Relaxed structures from a DFT study of interstitial H in amorphous In-Ga-Zn oxide (In:Ga:Zn = 1:4:1)

They can include metastable forms and reference structures, such as a clean host or a free molecule. Learned potentials proposed many of the starting structures, and made any amorphous part.

A periodic cell (Ga48HIn12O102Zn12, charge +1), relaxed in HSE06:
175
Lattice="12.8658 0 0 0 12.8658 0 0 0 12.8658" pbc="T T T"
O 4.716 6.282 0.038
O 10.294 1.696 0.145
O 9.034 11.747 0.308
O 12.593 3.605 0.438
Ga 9.759 6.665 0.372
O 7.378 1.877 0.533
Ga 8.806 0.694 0.632
O 1.744 6.932 0.636
In 6.609 7.057 0.576
Zn 7.956 9.966 0.61
O 4.263 0.429 0.731
Ga 4.239 11.276 0.734
Ga 7.953 3.836 0.769
Zn 4.626 4.487 0.8
O 11.535 6.992 0.782
O 0.207 9.312 0.82
O 9.612 4.777 0.855
O 2.31 11.604 1.027
Ga 5.7 1.506 1.338
Ga 11.574 2.312 1.316
Zn 12.188 5.263 1.274
In 2.025 0.831 1.421
O 6.403 8.944 1.403
O 6.698 5.153 1.51
O 12.787 0.986 1.757
O 3.068 4.536 1.994
Ga 1.98 5.975 2.168
O 9.112 6.88 2.222
O 9.101 9.919 2.159
O 5.319 3.041 2.277
Ga 9.811 11.563 2.444
O 9.266 0.468 2.456
Ga 12.503 9.611 2.459
O 4.382 10.671 2.52
O 11.683 11.308 2.544
O 8.137 3.371 2.688
O 6.332 0.488 2.812
O 11.018 3.139 2.857
O 0.37 5.507 2.876
O 2.502 2.018 3.02
In 9.526 4.944 3.047
Ga 9.517 8.401 3.047
Ga 5.644 9.376 2.986
Zn 2.495 10.866 2.974
O 2.87 7.223 3.242
Ga 12.723 12.686 3.172
Ga 3.78 3.359 3.318
Ga 6.522 4.308 3.312
O 11.282 8.667 3.502
O 1.16 9.622 3.498
O 1.636 12.532 3.579
In 8.038 1.518 3.842
O 5.679 7.741 3.892
O 4.844 4.823 4.051
O 6.468 10.63 4.129
Ga 4.294 6.516 4.177
Ga 5.666 12.303 4.16
O 7.619 5.54 4.37
O 9.435 11.453 4.391
Ga 11.276 2.295 4.466
Ga 1.99 8.298 4.523
O 11.781 0.487 4.574
Ga 2.742 0.929 4.568
O 10.636 5.621 4.607
O 8.441 8.61 4.566
O 4.156 2.175 4.819
O 6.851 3.031 4.906
In 12.764 5.46 4.91
Ga 7.266 7.232 5.038
Ga 8.061 10.38 4.991
O 3.981 12.31 4.975
O 9.616 2.014 5.218
O 0.437 7.572 5.19
Ga 11.866 8.769 5.235
O 3.281 9.364 5.318
O 6.721 0.395 5.45
O 12.459 3.31 5.377
Ga 10.817 12.01 5.471
O 12.087 10.632 5.572
Ga 5.661 1.964 5.805
O 3.469 6.86 5.782
O 1.724 4.832 5.898
Zn 7.617 4.383 6.071
O 1.871 1.495 6.176
Ga 3.49 10.991 6.236
Ga 1.1 3.188 6.412
Ga 10.15 5.736 6.409
O 6.228 7.656 6.516
O 8.653 6.824 6.625
Ga 4.472 8.316 6.579
O 1.741 11.548 6.648
O 10.975 8.34 6.734
O 8.077 10.604 6.795
O 11.894 5.799 6.935
O 9.314 4.18 6.989
Ga 9.692 2.377 7.065
O 4.873 10.118 7.097
Zn 7.927 12.628 7.086
O 10.215 12.596 7.051
Ga 2.617 5.971 7.223
Ga 0.217 10.622 7.151
Zn 9.23 8.832 7.278
O 6.457 5.09 7.433
O 0.748 8.886 7.453
Ga 1.917 0.3 7.59
O 5.281 2.315 7.553
O 8.279 1.525 7.83
Ga 12.543 7.305 7.787
Ga 7.258 6.765 7.923
O 11.225 2.002 8.006
O 3.447 4.501 8.061
O 3.847 7.531 8.132
H 1.377 9.137 8.192
O 3.595 12.58 8.179
O 0.928 3.264 8.266
Ga 5.242 4.082 8.29
O 1.285 6.449 8.435
In 6.493 10.323 8.418
Ga 11.389 0.018 8.456
O 11.981 11.002 8.532
O 6.5 12.452 8.509
O 7.767 8.615 8.564
O 0.474 0.397 8.675
Ga 5.082 0.907 8.865
Ga 12.103 3.236 9.033
O 2.183 10.022 9.173
Ga 2.505 3.462 9.267
O 11.633 7.725 9.348
Ga 3.29 8.601 9.477
Ga 8.019 1.488 9.643
O 11.125 4.67 9.594
O 7.887 6.314 9.599
O 3.47 1.969 9.651
Ga 3.374 11.41 9.685
O 6.312 2.091 9.946
O 4.618 9.949 9.876
O 5.254 4.645 10.071
O 10.856 0.099 10.226
O 9.223 2.751 10.196
In 11.949 9.719 10.238
In 8.961 4.755 10.349
Zn 1.63 6.203 10.373
Ga 11.524 6.258 10.44
O 7.082 10.347 10.542
O 4.913 12.706 10.541
In 8.366 8.257 10.605
O 12.52 2.332 10.693
O 9.926 9.762 10.727
In 0.421 0.231 10.765
O 1.939 4.224 10.832
O 3.217 7.293 10.77
O 8.135 0.156 10.95
Zn 4.991 6.367 10.864
Ga 6.586 12.066 11.04
Zn 10.596 1.813 11.127
O 2.382 12.198 11.05
Ga 6.019 3.401 11.192
Zn 9.679 11.621 11.205
O 9.916 6.378 11.341
O 0.686 8.758 11.255
O 6.156 7.916 11.369
O 0.082 6.111 11.529
Ga 5.457 9.617 11.534
O 12.605 11.364 11.549
In 3.66 1.201 11.603
Ga 0.804 3.263 11.888
O 7.487 4.274 11.872
O 1.708 1.653 12.348
In 1.438 10.447 12.323
O 4.84 2.826 12.471
O 3.723 9.654 12.556
O 5.896 11.166 12.638
Ga 0.19 7.659 12.728
Zn 3.326 7.692 12.745
O 8.435 7.983 12.743

A periodic cell (Ga48HIn12O102Zn12, charge +1), relaxed in r2SCAN:
175
Lattice="12.8658 0 0 0 12.8658 0 0 0 12.8658" pbc="T T T"
O 10.279 1.722 0.131
O 4.726 6.276 0.052
O 9.041 11.74 0.301
Ga 9.755 6.666 0.356
O 7.366 1.875 0.51
O 12.601 3.6 0.459
Ga 8.799 0.695 0.607
O 1.746 6.895 0.601
In 6.628 7.052 0.607
Zn 7.954 9.972 0.599
O 4.239 0.432 0.738
Ga 4.227 11.281 0.746
Ga 7.971 3.828 0.767
Zn 4.64 4.487 0.815
O 9.634 4.775 0.845
O 11.53 6.987 0.779
O 0.221 9.281 0.818
O 2.296 11.591 1.037
Ga 5.692 1.508 1.331
Ga 11.559 2.308 1.322
Zn 12.153 5.25 1.286
In 2.009 0.829 1.436
O 6.386 8.965 1.385
O 6.697 5.131 1.516
O 12.763 0.972 1.761
O 3.073 4.538 1.997
Ga 1.968 5.971 2.159
O 9.075 6.875 2.206
O 9.085 9.921 2.16
O 5.311 3.032 2.293
O 9.294 0.486 2.43
Ga 9.808 11.566 2.424
Ga 12.508 9.594 2.456
O 4.385 10.702 2.541
O 11.678 11.291 2.535
O 8.147 3.353 2.679
O 6.336 0.465 2.788
O 11.026 3.158 2.864
O 0.357 5.508 2.871
O 2.467 2.039 3.041
Ga 9.515 8.394 3.032
Ga 5.633 9.373 2.984
Zn 2.495 10.858 2.995
In 9.531 4.946 3.064
O 2.868 7.236 3.216
Ga 12.711 12.668 3.182
Ga 3.767 3.366 3.335
Ga 6.524 4.288 3.32
O 11.286 8.633 3.478
O 1.156 9.623 3.513
O 1.632 12.53 3.583
In 8.046 1.495 3.84
O 5.691 7.718 3.855
O 4.846 4.819 4.076
O 6.447 10.613 4.146
Ga 5.649 12.291 4.14
Ga 4.288 6.515 4.157
O 7.634 5.526 4.36
O 9.396 11.493 4.375
Ga 11.282 2.301 4.473
Ga 2 8.293 4.538
O 11.774 0.489 4.584
Ga 2.734 0.932 4.578
O 10.639 5.659 4.626
O 8.447 8.609 4.557
O 4.156 2.175 4.824
O 6.864 3.031 4.912
In 12.768 5.465 4.919
Ga 7.278 7.223 5.024
Ga 8.056 10.378 4.982
O 3.974 12.321 4.984
O 9.615 2.037 5.221
O 0.439 7.568 5.19
Ga 11.85 8.749 5.224
O 3.313 9.389 5.276
O 6.722 0.382 5.437
O 12.457 3.318 5.397
O 12.045 10.633 5.521
Ga 10.784 12.019 5.469
Ga 5.671 1.957 5.803
O 3.439 6.89 5.76
O 1.754 4.824 5.881
Zn 7.653 4.384 6.072
O 1.867 1.488 6.19
Ga 3.475 11.002 6.238
Ga 1.112 3.189 6.417
Ga 10.181 5.8 6.444
O 6.226 7.677 6.486
O 8.628 6.821 6.623
Ga 4.475 8.329 6.56
O 10.918 8.321 6.696
O 1.718 11.537 6.658
O 8.069 10.61 6.791
O 9.339 4.216 7.015
O 11.936 5.833 6.962
Ga 9.691 2.405 7.069
O 4.841 10.121 7.131
Ga 0.172 10.577 7.098
Zn 7.947 12.638 7.068
O 10.18 12.603 7.056
Ga 2.641 5.956 7.214
Zn 9.207 8.844 7.262
O 6.446 5.089 7.403
O 0.772 8.922 7.486
Ga 1.899 0.285 7.604
O 5.284 2.305 7.553
O 8.253 1.554 7.805
Ga 12.638 7.358 7.785
Ga 7.223 6.772 7.913
O 11.228 2 7.997
O 3.457 4.476 8.046
O 3.937 7.482 8.128
O 3.595 12.552 8.168
O 0.928 3.285 8.271
Ga 5.254 4.075 8.286
In 6.499 10.332 8.414
Ga 11.39 0.024 8.45
O 1.339 6.439 8.454
H 1.558 9.506 8.45
O 11.972 11.022 8.508
O 6.514 12.469 8.504
O 7.758 8.615 8.558
O 0.473 0.423 8.702
Ga 5.082 0.907 8.857
Ga 12.097 3.248 9.022
O 2.206 9.944 9.182
Ga 2.51 3.458 9.269
O 11.629 7.729 9.318
Ga 3.348 8.519 9.475
Ga 8.009 1.471 9.623
O 3.457 1.942 9.639
O 11.096 4.675 9.571
O 7.823 6.305 9.599
Ga 3.424 11.422 9.699
O 4.593 9.93 9.9
O 6.301 2.071 9.961
O 5.247 4.623 10.075
O 10.861 0.111 10.232
O 9.21 2.742 10.173
In 11.947 9.706 10.206
In 8.947 4.755 10.312
Zn 1.64 6.182 10.389
Ga 11.517 6.264 10.407
O 4.906 12.686 10.536
In 8.367 8.248 10.602
O 7.069 10.347 10.551
O 12.499 2.365 10.692
O 9.919 9.77 10.712
In 0.398 0.236 10.796
O 3.239 7.252 10.789
O 1.972 4.212 10.853
Zn 5.034 6.343 10.879
O 8.146 0.156 10.956
O 2.374 12.146 11.04
Zn 10.588 1.837 11.116
Ga 6.592 12.068 11.062
Ga 6.027 3.39 11.207
O 0.697 8.729 11.233
Zn 9.697 11.622 11.198
O 9.898 6.405 11.311
O 6.161 7.909 11.372
O 0.067 6.076 11.511
In 3.646 1.198 11.606
Ga 5.462 9.61 11.561
O 12.587 11.339 11.551
Ga 0.792 3.277 11.888
O 7.491 4.285 11.874
O 1.67 1.624 12.329
In 1.439 10.424 12.324
O 4.835 2.819 12.486
O 3.729 9.639 12.578
Ga 0.187 7.633 12.711
O 5.893 11.183 12.655
Zn 3.339 7.681 12.764
O 8.443 8.008 12.75

A periodic cell (Ga48HIn12O102Zn12, charge +1), relaxed in HSE06:
175
Lattice="12.8658 0 0 0 12.8658 0 0 0 12.8658" pbc="T T T"
O 10.29 1.699 0.143
O 4.728 6.285 0.052
O 9.031 11.748 0.299
O 12.596 3.596 0.439
Ga 9.763 6.661 0.364
O 7.375 1.876 0.529
Ga 8.803 0.695 0.628
O 1.742 6.923 0.634
In 6.62 7.059 0.593
Zn 7.964 9.964 0.607
O 4.261 0.429 0.726
Ga 4.236 11.274 0.731
Ga 7.96 3.837 0.771
Zn 4.633 4.49 0.811
O 11.537 6.983 0.777
O 0.205 9.301 0.827
O 9.618 4.777 0.857
O 2.305 11.606 1.02
Ga 5.699 1.507 1.338
Ga 11.568 2.31 1.319
Zn 12.183 5.254 1.277
In 2.015 0.828 1.425
O 6.406 8.952 1.401
O 6.701 5.149 1.511
O 12.781 0.985 1.762
O 3.07 4.534 1.996
Ga 1.974 5.968 2.171
O 9.108 6.881 2.214
O 9.107 9.922 2.154
O 5.32 3.039 2.283
O 9.267 0.473 2.45
Ga 9.809 11.567 2.442
Ga 12.499 9.61 2.466
O 4.379 10.676 2.516
O 11.679 11.309 2.54
O 8.141 3.37 2.687
O 6.33 0.487 2.81
O 11.017 3.143 2.858
O 0.369 5.487 2.876
O 2.506 2.015 3.019
Ga 9.519 8.401 3.04
Ga 5.636 9.375 2.983
Zn 2.493 10.868 2.967
In 9.526 4.952 3.055
O 2.862 7.217 3.245
Ga 12.717 12.684 3.179
Ga 3.78 3.36 3.322
Ga 6.524 4.305 3.315
O 11.282 8.658 3.495
O 1.162 9.631 3.497
O 1.632 12.533 3.577
In 8.038 1.52 3.842
O 5.676 7.732 3.873
O 4.844 4.823 4.054
O 6.45 10.629 4.133
Ga 4.29 6.516 4.178
Ga 5.66 12.306 4.159
O 7.624 5.54 4.357
O 9.41 11.471 4.383
Ga 11.27 2.301 4.47
Ga 1.984 8.303 4.521
O 8.43 8.615 4.548
O 11.769 0.491 4.575
Ga 2.742 0.927 4.567
O 10.639 5.63 4.617
O 4.154 2.176 4.824
O 6.859 3.04 4.912
In 12.765 5.461 4.916
Ga 7.27 7.231 5.026
Ga 8.051 10.381 4.98
O 3.974 12.306 4.974
O 9.61 2.023 5.222
O 0.433 7.565 5.158
Ga 11.856 8.752 5.239
O 3.304 9.353 5.291
O 6.716 0.401 5.446
O 12.449 3.312 5.39
O 12.056 10.635 5.532
Ga 10.796 12.015 5.465
Ga 5.666 1.975 5.804
O 3.467 6.855 5.791
O 1.734 4.81 5.886
Zn 7.645 4.4 6.069
O 1.862 1.478 6.173
Ga 3.47 10.975 6.216
Ga 1.097 3.174 6.41
Ga 10.177 5.789 6.429
O 6.231 7.669 6.495
O 8.633 6.817 6.613
Ga 4.475 8.308 6.578
O 10.909 8.345 6.7
O 1.727 11.515 6.664
O 8.051 10.613 6.785
O 11.927 5.857 6.941
O 9.341 4.207 6.992
Ga 9.69 2.401 7.067
O 4.834 10.112 7.125
Ga 0.171 10.563 7.11
Zn 7.927 12.643 7.078
O 10.194 12.589 7.05
Ga 2.626 5.934 7.21
Zn 9.198 8.85 7.264
O 6.457 5.092 7.421
O 0.76 8.907 7.468
Ga 1.894 0.272 7.581
O 5.289 2.317 7.555
O 8.273 1.543 7.825
Ga 12.635 7.358 7.794
Ga 7.245 6.769 7.915
O 11.22 1.999 8.001
O 3.454 4.473 8.056
O 3.939 7.489 8.15
O 3.579 12.573 8.184
O 0.928 3.26 8.264
Ga 5.251 4.085 8.289
Ga 11.382 0.014 8.447
O 1.335 6.425 8.446
In 6.489 10.33 8.399
H 1.575 9.529 8.467
O 11.983 11.014 8.524
O 6.487 12.459 8.499
O 7.748 8.617 8.557
O 0.466 0.41 8.677
Ga 5.078 0.915 8.86
Ga 12.103 3.228 9.03
O 2.204 9.945 9.181
Ga 2.505 3.447 9.263
O 11.644 7.723 9.333
Ga 3.346 8.528 9.481
Ga 8.017 1.487 9.637
O 11.124 4.662 9.588
O 7.881 6.315 9.591
O 3.476 1.959 9.656
Ga 3.42 11.44 9.701
O 4.573 9.945 9.901
O 6.307 2.074 9.959
O 5.265 4.636 10.072
O 10.849 0.104 10.22
O 9.215 2.753 10.194
In 11.931 9.704 10.215
In 8.962 4.759 10.341
Zn 1.641 6.174 10.381
Ga 11.529 6.257 10.419
O 7.05 10.346 10.52
O 4.896 12.694 10.539
In 8.356 8.252 10.597
O 12.514 2.328 10.692
O 9.909 9.761 10.714
In 0.4 0.219 10.759
O 1.947 4.199 10.837
O 3.225 7.263 10.792
O 8.132 0.149 10.937
Zn 5.013 6.35 10.882
Ga 6.583 12.064 11.036
O 2.357 12.15 11.032
Zn 10.59 1.819 11.124
Ga 6.028 3.394 11.197
Zn 9.688 11.623 11.204
O 9.921 6.379 11.329
O 0.678 8.764 11.254
O 6.156 7.918 11.367
O 0.082 6.107 11.518
Ga 5.453 9.614 11.547
O 12.576 11.356 11.545
In 3.661 1.209 11.61
Ga 0.8 3.248 11.887
O 7.492 4.274 11.873
O 1.701 1.628 12.338
In 1.409 10.448 12.335
O 4.841 2.828 12.475
O 3.731 9.644 12.572
O 5.894 11.173 12.633
Ga 0.19 7.651 12.722
O 8.437 7.981 12.738
Zn 3.331 7.689 12.765

A periodic cell (Ga48HIn12O102Zn12, charge +1), relaxed in r2SCAN:
175
Lattice="12.8658 0 0 0 12.8658 0 0 0 12.8658" pbc="T T T"
O 10.311 1.512 0.119
O 4.726 6.351 0.064
O 12.498 3.522 0.384
Ga 9.737 6.726 0.372
O 7.421 1.898 0.473
Ga 8.757 0.61 0.637
O 1.759 6.87 0.614
In 6.617 7.126 0.619
Zn 7.955 10.034 0.613
O 4.2 0.499 0.771
Ga 7.994 3.859 0.76
Zn 4.691 4.548 0.806
O 11.515 6.971 0.843
Ga 4.156 11.325 0.772
O 9.656 4.817 0.888
O 0.178 9.265 0.916
O 2.263 11.645 1.086
Ga 5.705 1.582 1.261
Ga 11.555 2.212 1.313
Zn 12.056 5.163 1.258
In 2.041 0.896 1.445
O 6.453 9.031 1.428
O 6.712 5.172 1.491
O 12.811 0.955 1.815
O 3.107 4.51 1.932
Ga 1.954 5.898 2.144
O 9.249 10.037 2.055
O 9.067 6.978 2.198
O 5.35 3.068 2.287
O 9.271 0.334 2.415
Ga 12.535 9.552 2.599
O 4.409 10.755 2.558
O 11.802 11.308 2.63
O 6.38 0.514 2.694
O 8.156 3.376 2.657
O 10.994 3.054 2.835
O 0.374 5.263 2.775
Ga 9.971 11.54 2.76
Ga 9.547 8.487 3.041
Ga 5.654 9.423 3.001
Zn 2.536 10.871 3.05
O 2.446 2.097 3.068
In 9.49 5.017 3.071
O 2.884 7.196 3.139
Ga 3.789 3.385 3.306
Ga 6.524 4.307 3.316
Ga 12.821 12.682 3.268
O 1.22 9.651 3.566
O 1.728 12.554 3.643
O 11.232 8.81 3.668
In 8.073 1.55 3.811
O 5.671 7.75 3.825
O 4.843 4.837 4.065
Ga 4.287 6.531 4.126
O 6.495 10.684 4.125
Ga 5.703 12.36 4.057
O 7.617 5.574 4.299
Ga 11.332 2.239 4.444
Ga 2.009 8.211 4.5
O 8.358 8.668 4.483
Ga 2.803 0.972 4.575
O 10.653 5.671 4.585
O 9.532 11.434 4.571
O 11.817 0.421 4.669
O 0.377 7.414 4.697
O 4.232 2.178 4.763
In 12.776 5.376 4.834
O 6.904 3.097 4.924
Ga 7.232 7.26 5
Ga 8.054 10.409 5.035
O 4.069 12.367 4.969
O 9.656 2.068 5.175
O 3.341 9.366 5.206
O 6.819 0.438 5.327
O 12.527 3.259 5.339
Ga 12.012 8.653 5.441
O 3.368 6.895 5.705
Ga 11.001 11.866 5.661
Ga 5.727 1.982 5.789
O 12.197 10.512 5.84
O 1.772 4.82 5.915
Zn 7.642 4.511 6.074
Ga 3.556 10.995 6.116
O 1.904 1.488 6.182
Ga 1.148 3.188 6.418
Ga 10.205 6.062 6.376
O 6.11 7.606 6.454
Ga 4.415 8.33 6.532
O 8.459 6.82 6.56
O 10.67 8.056 6.551
O 1.817 11.494 6.589
O 8.076 10.644 6.83
O 11.973 5.739 6.916
O 0.573 8.495 6.933
Ga 9.692 2.625 6.955
O 9.368 4.402 6.964
Zn 7.96 12.707 7.01
O 4.819 10.111 7.111
Ga 2.715 5.923 7.236
Zn 9.083 8.826 7.224
O 10.271 12.528 7.168
Ga 0.658 10.238 7.357
Ga 1.885 0.253 7.532
O 5.202 2.242 7.497
O 6.45 5.038 7.5
O 8.306 1.658 7.648
O 11.246 2.194 7.898
Ga 7.126 6.773 7.915
Ga 12.727 7.087 7.898
O 3.541 4.446 8.051
O 3.806 7.502 8.085
O 6.387 12.532 8.2
O 0.972 3.213 8.281
O 3.525 12.593 8.257
Ga 11.364 0.392 8.399
Ga 5.343 3.943 8.425
In 6.432 10.449 8.405
O 7.615 8.65 8.523
O 1.414 6.311 8.57
O 12.218 10.712 8.642
O 0.424 0.24 8.66
Ga 5.06 0.875 8.832
O 1.987 9.992 8.898
Ga 12.142 3.368 9.009
H 12.711 11.45 9.04
Ga 2.559 3.489 9.274
O 11.714 7.68 9.343
Ga 7.99 1.686 9.447
Ga 3.074 8.546 9.37
O 11.131 4.75 9.564
O 7.821 6.382 9.604
Ga 3.151 11.329 9.577
O 3.521 1.997 9.671
O 6.37 2.523 9.7
O 4.374 9.947 9.868
O 9.281 2.818 10.105
O 10.973 0.139 10.175
O 5.144 4.748 10.164
In 8.953 4.828 10.286
In 11.891 9.57 10.414
O 8.176 0.196 10.472
Zn 1.68 6.141 10.541
Ga 11.539 6.266 10.506
O 6.952 10.428 10.505
O 5.231 0.119 10.616
O 12.491 2.37 10.635
In 8.197 8.347 10.58
O 9.844 9.814 10.627
O 3.166 7.364 10.782
Zn 9.563 11.694 10.795
In 0.428 0.282 10.86
O 1.975 4.189 10.874
Zn 4.968 6.482 10.867
O 2.421 12.188 11.024
Zn 10.553 1.843 11.119
Ga 6.03 3.528 11.219
O 0.684 8.691 11.338
Ga 6.779 12.132 11.301
O 9.916 6.412 11.354
O 6.079 8.03 11.376
Ga 5.302 9.71 11.484
O 12.65 11.329 11.532
In 3.703 1.183 11.591
O 0.071 6.03 11.61
Ga 0.771 3.262 11.874
O 7.549 4.336 11.871
O 1.664 1.615 12.304
In 1.419 10.403 12.444
O 4.919 2.829 12.503
O 3.589 9.664 12.622
O 5.699 11.185 12.619
O 8.421 8.056 12.709
O 8.353 11.846 12.692
Ga 0.185 7.603 12.829
Zn 3.319 7.722 12.801

A periodic cell (Ga48HIn12O102Zn12, charge +1), relaxed in HSE06:
175
Lattice="12.8658 0 0 0 12.8658 0 0 0 12.8658" pbc="T T T"
O 10.317 1.49 0.124
O 4.729 6.363 0.065
O 12.498 3.512 0.372
Ga 9.745 6.719 0.382
O 7.426 1.906 0.495
Ga 8.753 0.61 0.642
O 1.755 6.898 0.646
In 6.615 7.132 0.604
Zn 7.967 10.03 0.618
O 4.213 0.495 0.755
Ga 7.985 3.87 0.773
Zn 4.685 4.554 0.807
O 11.523 6.953 0.846
Ga 4.155 11.314 0.756
O 9.641 4.824 0.916
O 0.153 9.276 0.918
O 2.266 11.651 1.069
Ga 5.704 1.586 1.263
Ga 11.565 2.198 1.306
Zn 12.071 5.148 1.273
In 2.051 0.888 1.423
O 6.472 9.017 1.437
O 6.713 5.19 1.493
O 12.83 0.948 1.8
O 3.1 4.507 1.933
O 9.256 10.044 2.062
Ga 1.958 5.898 2.154
O 9.085 6.999 2.202
O 5.353 3.076 2.28
O 9.242 0.327 2.421
O 4.399 10.721 2.53
Ga 12.528 9.563 2.604
O 11.797 11.317 2.635
O 6.37 0.539 2.713
O 8.151 3.397 2.673
O 11.001 3.027 2.823
O 0.384 5.264 2.791
Ga 9.969 11.549 2.766
O 2.484 2.066 3.039
Ga 5.66 9.426 2.995
Zn 2.531 10.877 3.028
In 9.463 5.051 3.075
Ga 9.55 8.501 3.054
O 2.883 7.181 3.162
Ga 3.795 3.379 3.295
Ga 6.519 4.32 3.315
Ga 12.824 12.691 3.258
O 1.226 9.642 3.543
O 1.723 12.549 3.644
O 11.236 8.813 3.674
In 8.066 1.573 3.81
O 5.658 7.771 3.849
O 4.838 4.841 4.046
Ga 4.29 6.534 4.145
O 6.5 10.701 4.108
Ga 5.715 12.378 4.073
O 7.602 5.593 4.298
Ga 11.325 2.239 4.438
Ga 2 8.214 4.488
O 8.348 8.678 4.484
Ga 2.805 0.963 4.564
O 10.652 5.658 4.575
O 9.541 11.424 4.573
O 11.815 0.421 4.654
O 0.379 7.416 4.718
O 4.221 2.181 4.768
In 12.774 5.378 4.84
O 6.896 3.109 4.925
Ga 7.222 7.274 5.01
Ga 8.051 10.419 5.027
O 4.068 12.352 4.954
O 9.652 2.058 5.173
O 3.322 9.341 5.229
O 6.815 0.461 5.331
O 12.518 3.257 5.334
Ga 12.011 8.653 5.454
O 3.387 6.87 5.725
Ga 11.012 11.865 5.653
Ga 5.717 2.002 5.788
O 12.204 10.511 5.842
O 1.758 4.809 5.922
Zn 7.634 4.526 6.076
Ga 3.555 10.978 6.103
O 1.895 1.477 6.165
Ga 1.136 3.176 6.41
Ga 10.202 6.062 6.36
O 6.111 7.601 6.471
O 10.656 8.058 6.539
Ga 4.411 8.315 6.546
O 8.458 6.818 6.554
O 1.827 11.478 6.598
O 8.065 10.648 6.82
Ga 9.695 2.625 6.949
O 9.372 4.397 6.934
O 11.964 5.752 6.902
O 0.55 8.494 6.951
Zn 7.942 12.72 7.017
O 4.819 10.105 7.102
Ga 2.709 5.908 7.236
Zn 9.077 8.832 7.222
O 10.293 12.522 7.16
Ga 0.656 10.232 7.366
Ga 1.877 0.244 7.515
O 5.219 2.249 7.502
O 6.462 5.042 7.522
O 8.334 1.65 7.672
O 11.242 2.196 7.905
Ga 7.146 6.771 7.922
Ga 12.721 7.078 7.903
O 3.547 4.447 8.063
O 3.783 7.51 8.092
O 6.369 12.521 8.194
O 0.976 3.188 8.273
O 3.509 12.61 8.264
Ga 11.361 0.395 8.396
Ga 5.35 3.946 8.437
In 6.43 10.447 8.386
O 7.611 8.654 8.523
O 0.418 0.223 8.646
O 1.403 6.288 8.559
O 12.218 10.697 8.649
Ga 5.057 0.875 8.829
O 1.983 9.998 8.905
Ga 12.154 3.352 9.016
H 12.688 11.447 9.038
Ga 2.559 3.478 9.265
O 11.725 7.666 9.358
Ga 3.073 8.56 9.374
Ga 8.002 1.7 9.464
O 11.159 4.736 9.576
O 7.877 6.397 9.6
Ga 3.141 11.338 9.572
O 3.545 2.013 9.679
O 6.386 2.538 9.702
O 4.361 9.959 9.863
O 9.284 2.83 10.135
O 10.97 0.132 10.165
O 5.164 4.758 10.168
In 8.963 4.832 10.319
In 11.884 9.563 10.413
O 8.17 0.196 10.467
Zn 1.679 6.132 10.525
Ga 11.554 6.251 10.517
O 6.942 10.43 10.482
O 5.24 0.135 10.614
O 12.508 2.34 10.634
In 8.185 8.36 10.574
O 9.844 9.806 10.631
In 0.446 0.273 10.837
O 3.154 7.371 10.778
Zn 9.562 11.694 10.795
O 1.957 4.176 10.856
Zn 4.95 6.487 10.873
O 2.425 12.212 11.009
Zn 10.56 1.827 11.122
Ga 6.036 3.531 11.219
Ga 6.776 12.127 11.286
O 9.946 6.371 11.38
O 6.075 8.04 11.37
O 0.659 8.707 11.357
Ga 5.293 9.714 11.466
O 12.664 11.337 11.515
In 3.718 1.187 11.586
O 0.089 6.046 11.617
Ga 0.779 3.241 11.873
O 7.55 4.331 11.88
O 1.686 1.615 12.303
O 4.926 2.834 12.499
In 1.394 10.404 12.457
O 3.571 9.674 12.604
O 5.694 11.174 12.599
O 8.418 8.028 12.692
O 8.343 11.852 12.69
Ga 0.182 7.606 12.84
Zn 3.31 7.727 12.795
